Relaxed structures: P21/m TaSe3(10-1) on I-42d MgGeAs2(100)

3 cells of TaSe3(10-1) on 2 of MgGeAs2(100), with [010] along [001]; the film is strained by +5.0% and −2.6% in the plane and −0.6% along its normal. The learned potential PET-MAD placed the film on the substrate, for up to three pairs of terminations. DFT then relaxed up to 6 Å on each side of the interface, with the rest of the substrate held and the rest of the film rigid, and the same atoms of each slab alone.

The interface (64 As, 32 Ge, 32 Mg, 72 Se and 24 Ta atoms), relaxed in r2SCAN+rVV10:
224
Lattice="0 11.0707 0 -11.8884 0 0 0 0 53.76" pbc="T T F"
As -10.756 0.445 6.999
As -4.812 0.445 6.999
As -6.674 9.897 7.212
As -0.729 9.897 7.212
Ge -11.394 8.209 8.588
Ge -5.45 8.209 8.588
Ge -8.87 10.814 8.583
Ge -2.925 10.814 8.583
Mg -11.499 2.212 8.761
Mg -5.555 2.212 8.761
Mg -9.485 6.348 8.974
Mg -3.541 6.348 8.974
As -7.689 1.449 9.919
As -1.745 1.449 9.919
As -7.16 6.975 9.914
As -1.216 6.975 9.914
As -10.409 4.18 10.125
As -4.465 4.18 10.125
As -10.211 9.609 10.204
As -4.266 9.609 10.204
Mg -5.998 0.035 11.494
Mg -0.054 0.035 11.494
Ge -8.91 2.789 11.519
Ge -2.966 2.789 11.519
Ge -5.994 5.535 11.498
Ge -0.049 5.535 11.498
Mg -8.742 8.166 11.646
Mg -2.798 8.166 11.646
As -7.43 4.152 12.869
As -1.486 4.152 12.869
As -10.255 1.384 13.016
As -4.311 1.384 13.016
As -10.549 6.919 13.016
As -4.605 6.919 13.016
As -7.43 9.687 13.163
As -1.486 9.687 13.163
Ge -8.916 0 14.502
Ge -2.972 0 14.502
Mg -5.944 2.768 14.502
Mg 0 2.768 14.502
Mg -8.916 5.535 14.502
Mg -2.972 5.535 14.502
Ge -5.944 8.303 14.502
Ge 0 8.303 14.502
As -10.402 9.687 15.842
As -4.458 9.687 15.842
As -7.577 1.384 15.988
As -1.633 1.384 15.988
As -7.283 6.919 15.988
As -1.339 6.919 15.988
As -10.402 4.152 16.135
As -4.458 4.152 16.135
Mg -5.944 0 17.474
Mg 0 0 17.474
Ge -8.916 2.768 17.474
Ge -2.972 2.768 17.474
Ge -5.944 5.535 17.474
Ge 0 5.535 17.474
Mg -8.916 8.303 17.474
Mg -2.972 8.303 17.474
As -7.43 4.152 18.814
As -1.486 4.152 18.814
As -10.255 1.384 18.96
As -4.311 1.384 18.96
As -10.549 6.919 18.96
As -4.605 6.919 18.96
As -7.43 9.687 19.107
As -1.486 9.687 19.107
Ge -8.916 0 20.447
Ge -2.972 0 20.447
Mg -5.944 2.768 20.447
Mg 0 2.768 20.447
Mg -8.916 5.535 20.447
Mg -2.972 5.535 20.447
Ge -5.944 8.303 20.447
Ge 0 8.303 20.447
As -10.402 9.687 21.786
As -4.458 9.687 21.786
As -7.577 1.384 21.933
As -1.633 1.384 21.933
As -7.283 6.919 21.933
As -1.339 6.919 21.933
As -10.402 4.152 22.079
As -4.458 4.152 22.079
Mg -5.944 0 23.419
Mg 0 0 23.419
Ge -8.916 2.768 23.419
Ge -2.972 2.768 23.419
Ge -5.944 5.535 23.419
Ge 0 5.535 23.419
Mg -8.916 8.303 23.419
Mg -2.972 8.303 23.419
As -7.43 4.152 24.758
As -1.486 4.152 24.758
As -10.255 1.384 24.905
As -4.311 1.384 24.905
As -10.549 6.919 24.905
As -4.605 6.919 24.905
As -7.43 9.687 25.052
As -1.486 9.687 25.052
Mg -0.272 2.498 26.228
Mg -8.982 5.478 26.341
Ge -5.874 8.394 26.343
Mg -5.974 2.774 26.417
Mg -2.888 5.642 26.367
Ge -0.001 8.355 26.427
Ge -2.995 10.976 26.415
Ge -8.855 0.002 26.463
As -10.499 3.84 27.51
As -7.324 7.024 27.693
As -1.818 1.361 27.912
As -4.36 9.538 27.892
As -10.415 9.749 27.869
As -4.581 4.38 27.994
As -1.309 7.022 27.968
As -7.609 1.403 28.054
Ge -11.765 5.278 28.915
Ge -9.586 2.387 29.246
Ge -6.572 5.185 29.206
Mg -5.501 0.42 29.338
Ge -3.512 2.517 29.275
Mg -11.678 0.518 29.357
Mg -3.632 7.212 29.402
Mg -9.073 7.989 29.369
As -2.024 4.439 29.982
As -6.392 7.461 30.069
As -8.442 4.181 30.572
As -10.111 5.949 30.635
Se -0.72 0.005 31.823
Se -0.659 3.689 31.921
Se -0.78 7.388 31.856
Se -3.316 7.399 32.249
Se -3.357 11.064 32.225
Se -3.437 3.686 32.496
Se -5.823 0.017 32.88
Se -5.832 3.698 33.009
Se -5.823 7.384 32.984
Ta -1.809 1.809 33.509
Ta -1.768 5.576 33.545
Ta -1.77 9.238 33.495
Se -8.446 0.009 33.965
Se -11.032 1.866 33.958
Se -8.423 3.705 33.997
Se -11.027 5.549 34.019
Se -8.457 7.387 34.001
Se -11.015 9.221 33.961
Ta -6.661 1.839 34.74
Ta -6.665 9.236 34.715
Ta -6.661 5.567 34.767
Se -3.944 9.245 35.147
Se -3.952 1.83 35.174
Se -3.948 5.573 35.181
Se -1.347 -0.001 35.39
Se -1.357 3.68 35.394
Se -1.357 7.404 35.403
Ta -10.511 11.066 35.835
Ta -10.514 3.69 35.868
Ta -10.51 7.391 35.86
Se -6.147 0.009 36.581
Se -8.72 1.841 36.585
Se -6.152 3.699 36.604
Se -8.718 5.543 36.613
Se -6.151 7.417 36.604
Se -8.712 9.242 36.582
Ta -3.508 0.018 37.082
Ta -3.508 3.709 37.082
Ta -3.508 7.399 37.082
Se -11.375 1.832 37.579
Se -11.375 5.522 37.579
Se -11.375 9.212 37.579
Se -1.978 1.838 38.258
Se -1.978 5.528 38.258
Se -1.978 9.218 38.258
Se -4.504 1.899 38.682
Se -4.504 5.59 38.682
Se -4.504 9.28 38.682
Se -7.31 3.645 40.005
Se -7.31 7.335 40.005
Se -7.31 11.025 40.005
Se -9.823 0.015 40.428
Se -9.823 3.705 40.428
Se -9.823 7.395 40.428
Se -0.433 0.013 41.113
Se -0.433 3.703 41.113
Se -0.433 7.393 41.113
Ta -8.299 1.838 41.612
Ta -8.299 5.528 41.612
Ta -8.299 9.218 41.612
Se -5.662 1.829 42.1
Se -3.08 3.686 42.097
Se -5.662 5.519 42.1
Se -3.08 7.376 42.097
Se -5.662 9.21 42.1
Se -3.08 11.066 42.097
Ta -1.286 1.849 42.828
Ta -1.286 5.539 42.828
Ta -1.286 9.229 42.828
Se -10.456 1.848 43.272
Se -10.456 5.539 43.272
Se -10.456 9.229 43.272
Se -7.856 3.681 43.528
Se -7.856 7.372 43.528
Se -7.856 11.062 43.528
Ta -5.134 3.684 43.968
Ta -5.134 7.374 43.968
Ta -5.134 11.064 43.968
Se -0.766 0.003 44.709
Se -3.34 1.84 44.675
Se -0.766 3.693 44.709
Se -3.34 5.53 44.675
Se -0.766 7.383 44.709
Se -3.34 9.22 44.675
Ta -10.008 0.003 45.186
Ta -10.008 3.693 45.186
Ta -10.008 7.384 45.186
Se -5.972 1.835 45.7
Se -5.972 5.525 45.7
Se -5.972 9.215 45.7
Se -8.467 1.844 46.37
Se -8.467 5.535 46.37
Se -8.467 9.225 46.37
Se -11.016 1.848 46.794
Se -11.016 5.538 46.794
Se -11.016 9.228 46.794

The strained slab of P21/m TaSe3(10-1) alone (72 Se and 24 Ta atoms), relaxed in r2SCAN+rVV10:
96
Lattice="0 11.0707 0 -11.8884 0 0 0 0 28" pbc="T T F"
Se -0.709 0.01 6.579
Se -0.709 3.701 6.579
Se -0.709 7.391 6.578
Se -3.311 0.016 6.951
Se -3.312 3.706 6.951
Se -3.313 7.396 6.951
Se -5.796 0.024 7.654
Se -5.796 3.714 7.654
Se -5.796 7.404 7.653
Ta -1.761 1.859 8.128
Ta -1.761 5.55 8.128
Ta -1.761 9.238 8.128
Se -10.991 1.856 8.62
Se -10.991 5.547 8.62
Se -10.992 9.236 8.621
Se -8.421 0.018 8.677
Se -8.421 3.709 8.677
Se -8.421 7.399 8.677
Ta -6.634 1.867 9.39
Ta -6.634 5.557 9.39
Ta -6.634 9.248 9.39
Se -3.91 1.869 9.82
Se -3.91 5.559 9.82
Se -3.91 9.249 9.82
Se -1.318 0.01 10.052
Se -1.318 3.701 10.053
Se -1.319 7.391 10.053
Ta -10.48 0.008 10.514
Ta -10.48 3.698 10.514
Ta -10.48 7.388 10.514
Se -8.689 1.859 11.242
Se -8.689 5.55 11.242
Se -8.689 9.24 11.242
Se -6.112 0.026 11.27
Se -6.112 3.717 11.27
Se -6.112 7.407 11.27
Ta -3.47 0.025 11.738
Ta -3.47 3.715 11.738
Ta -3.47 7.406 11.738
Se -11.336 1.838 12.235
Se -11.336 5.529 12.235
Se -11.336 9.219 12.235
Se -1.939 1.844 12.914
Se -1.939 5.535 12.914
Se -1.939 9.225 12.914
Se -4.466 1.906 13.338
Se -4.466 5.596 13.338
Se -4.466 9.287 13.338
Se -7.272 3.652 14.661
Se -7.272 7.342 14.661
Se -7.272 11.032 14.661
Se -9.785 0.021 15.084
Se -9.785 3.712 15.084
Se -9.785 7.402 15.084
Se -0.395 0.02 15.769
Se -0.395 3.71 15.769
Se -0.395 7.4 15.769
Ta -8.26 1.844 16.267
Ta -8.26 5.535 16.267
Ta -8.26 9.225 16.267
Se -3.042 0.002 16.753
Se -5.624 1.836 16.756
Se -3.042 3.692 16.753
Se -5.624 5.526 16.756
Se -3.042 7.383 16.753
Se -5.624 9.216 16.756
Ta -1.248 1.856 17.484
Ta -1.248 5.546 17.484
Ta -1.248 9.236 17.484
Se -10.418 1.855 17.928
Se -10.418 5.545 17.928
Se -10.418 9.236 17.928
Se -7.817 3.688 18.183
Se -7.817 7.378 18.183
Se -7.817 11.069 18.183
Ta -5.096 0 18.623
Ta -5.096 3.691 18.623
Ta -5.096 7.381 18.623
Se -3.301 1.846 19.331
Se -3.301 5.537 19.331
Se -3.301 9.227 19.331
Se -0.727 0.009 19.365
Se -0.727 3.699 19.365
Se -0.727 7.39 19.365
Ta -9.97 0.01 19.842
Ta -9.97 3.7 19.842
Ta -9.97 7.39 19.842
Se -5.934 1.841 20.355
Se -5.934 5.531 20.355
Se -5.934 9.222 20.355
Se -8.429 1.851 21.026
Se -8.429 5.541 21.026
Se -8.429 9.232 21.026
Se -10.978 1.854 21.449
Se -10.978 5.545 21.449
Se -10.978 9.235 21.449

The interface (64 As, 32 Ge, 32 Mg, 72 Se and 24 Ta atoms), relaxed in r2SCAN+rVV10:
224
Lattice="0 11.0707 0 -11.8884 0 0 0 0 53.76" pbc="T T F"
Ge -6.693 6.564 6.922
Ge -0.749 6.564 6.922
As -9.893 1.575 8.45
As -3.949 1.575 8.45
As -6.728 4.82 8.522
As -0.784 4.82 8.522
As -10.918 6.608 8.692
As -4.973 6.608 8.692
As -7.666 9.341 8.703
As -1.722 9.341 8.703
Mg -11.584 10.849 8.713
Mg -5.639 10.849 8.713
Ge -8.908 0.026 10.032
Ge -2.963 0.026 10.032
Mg -11.702 2.727 9.991
Mg -5.758 2.727 9.991
Mg -8.842 5.483 10.019
Mg -2.897 5.483 10.019
Ge -6.053 8.231 10.214
Ge -0.108 8.231 10.214
As -10.437 9.689 11.411
As -4.493 9.689 11.411
As -7.528 1.4 11.544
As -1.583 1.4 11.544
As -10.382 4.16 11.722
As -4.438 4.16 11.722
As -7.366 6.864 11.679
As -1.422 6.864 11.679
Mg -5.944 0 13.08
Mg 0 0 13.08
Ge -8.916 2.768 13.08
Ge -2.972 2.768 13.08
Ge -5.944 5.535 13.08
Ge 0 5.535 13.08
Mg -8.916 8.303 13.08
Mg -2.972 8.303 13.08
As -7.43 4.152 14.42
As -1.486 4.152 14.42
As -10.255 1.384 14.566
As -4.311 1.384 14.566
As -10.549 6.919 14.566
As -4.605 6.919 14.566
As -7.43 9.687 14.713
As -1.486 9.687 14.713
Ge -8.916 0 16.052
Ge -2.972 0 16.052
Mg -5.944 2.768 16.052
Mg 0 2.768 16.052
Mg -8.916 5.535 16.052
Mg -2.972 5.535 16.052
Ge -5.944 8.303 16.052
Ge 0 8.303 16.052
As -10.402 9.687 17.392
As -4.458 9.687 17.392
As -7.577 1.384 17.538
As -1.633 1.384 17.538
As -7.283 6.919 17.538
As -1.339 6.919 17.538
As -10.402 4.152 17.685
As -4.458 4.152 17.685
Mg -5.944 0 19.025
Mg 0 0 19.025
Ge -8.916 2.768 19.025
Ge -2.972 2.768 19.025
Ge -5.944 5.535 19.025
Ge 0 5.535 19.025
Mg -8.916 8.303 19.025
Mg -2.972 8.303 19.025
As -7.43 4.152 20.364
As -1.486 4.152 20.364
As -10.255 1.384 20.511
As -4.311 1.384 20.511
As -10.549 6.919 20.511
As -4.605 6.919 20.511
As -7.43 9.687 20.657
As -1.486 9.687 20.657
Ge -8.916 0 21.997
Ge -2.972 0 21.997
Mg -5.944 2.768 21.997
Mg 0 2.768 21.997
Mg -8.916 5.535 21.997
Mg -2.972 5.535 21.997
Ge -5.944 8.303 21.997
Ge 0 8.303 21.997
As -10.402 9.687 23.336
As -4.458 9.687 23.336
As -7.577 1.384 23.483
As -1.633 1.384 23.483
As -7.283 6.919 23.483
As -1.339 6.919 23.483
As -10.402 4.152 23.63
As -4.458 4.152 23.63
Mg -5.944 0 24.969
Mg 0 0 24.969
Ge -8.916 2.768 24.969
Ge -2.972 2.768 24.969
Ge -5.944 5.535 24.969
Ge 0 5.535 24.969
Mg -8.916 8.303 24.969
Mg -2.972 8.303 24.969
As -1.492 4.17 26.319
As -10.31 1.448 26.372
As -4.324 1.358 26.381
As -7.404 4.128 26.38
As -10.565 6.944 26.488
As -1.479 9.664 26.543
As -4.54 6.826 26.556
As -7.38 9.583 26.553
Ge -9.004 11.009 27.68
Ge -2.978 11.045 27.826
Mg -5.814 2.694 28.017
Mg -11.862 2.822 27.962
Mg -9.027 5.459 28.014
Ge -5.871 8.28 28.017
Ge -0.073 8.308 28.004
Mg -2.765 5.576 28.157
As -10.676 10.056 29.156
As -7.571 1.061 29.33
As -1.934 1.626 29.346
As -4.593 9.966 29.331
As -7.485 7.154 29.5
As -3.689 3.39 29.584
As -1.03 6.847 29.683
As -10.728 4.338 29.812
Ge -9.291 2.582 29.912
Mg -8.348 9.505 30.199
Mg -2.731 8.547 30.412
Ge -3.663 1.602 31.177
Se -6.532 6.35 31.9
Se -6.59 2.544 32.157
Se -6.533 9.911 32.154
Se -9.201 6.254 32.488
Se -9.143 2.51 32.599
Se -9.223 9.909 32.654
Se -11.675 2.532 33.149
Se -11.631 6.223 33.18
Se -11.671 9.903 33.16
Ta -7.601 4.492 33.688
Ta -7.591 8.004 33.737
Ta -7.589 0.65 33.765
Se -4.965 4.429 34.145
Se -4.966 0.674 34.227
Se -2.4 2.534 34.17
Se -2.362 6.223 34.172
Se -4.947 8.034 34.182
Se -2.379 9.896 34.156
Ta -0.595 0.696 34.921
Ta -0.583 4.381 34.913
Ta -0.58 8.05 34.943
Se -9.767 0.692 35.389
Se -9.751 4.398 35.367
Se -9.757 8.052 35.388
Se -7.18 2.564 35.591
Se -7.155 6.218 35.63
Se -7.162 9.894 35.631
Ta -4.461 2.538 36.048
Ta -4.426 6.213 36.069
Ta -4.439 9.887 36.064
Se -2.65 0.686 36.773
Se -0.075 2.546 36.788
Se -2.641 4.367 36.763
Se -0.078 6.22 36.809
Se -2.634 8.06 36.793
Se -0.079 9.922 36.79
Ta -9.319 2.542 37.293
Ta -9.319 6.232 37.293
Ta -9.319 9.922 37.293
Se -5.298 0.664 37.79
Se -5.298 4.355 37.79
Se -5.298 8.045 37.79
Se -7.789 0.67 38.469
Se -7.789 4.361 38.469
Se -7.789 8.051 38.469
Se -10.315 0.732 38.893
Se -10.315 4.423 38.893
Se -10.315 8.113 38.893
Se -1.233 2.478 40.216
Se -1.233 6.168 40.216
Se -1.233 9.858 40.216
Se -3.746 2.538 40.639
Se -3.746 6.228 40.639
Se -3.746 9.918 40.639
Se -6.245 2.536 41.324
Se -6.245 6.226 41.324
Se -6.245 9.916 41.324
Ta -2.221 0.67 41.823
Ta -2.221 4.361 41.823
Ta -2.221 8.051 41.823
Se -11.473 0.662 42.311
Se -8.891 2.519 42.308
Se -11.473 4.352 42.311
Se -8.891 6.209 42.308
Se -11.473 8.043 42.311
Se -8.891 9.899 42.308
Ta -7.097 0.682 43.039
Ta -7.097 4.372 43.039
Ta -7.097 8.062 43.039
Se -4.379 0.681 43.483
Se -4.379 4.372 43.483
Se -4.379 8.062 43.483
Se -1.778 2.514 43.739
Se -1.778 6.204 43.739
Se -1.778 9.895 43.739
Ta -10.945 2.517 44.179
Ta -10.945 6.207 44.179
Ta -10.945 9.897 44.179
Se -9.151 0.672 44.886
Se -6.577 2.526 44.92
Se -9.151 4.363 44.886
Se -6.577 6.216 44.92
Se -9.151 8.053 44.886
Se -6.577 9.906 44.92
Ta -3.931 2.526 45.397
Ta -3.931 6.216 45.397
Ta -3.931 9.906 45.397
Se -11.783 0.667 45.91
Se -11.783 4.357 45.91
Se -11.783 8.048 45.91
Se -2.39 0.677 46.581
Se -2.39 4.367 46.581
Se -2.39 8.058 46.581
Se -4.939 0.68 47.004
Se -4.939 4.371 47.004
Se -4.939 8.061 47.004
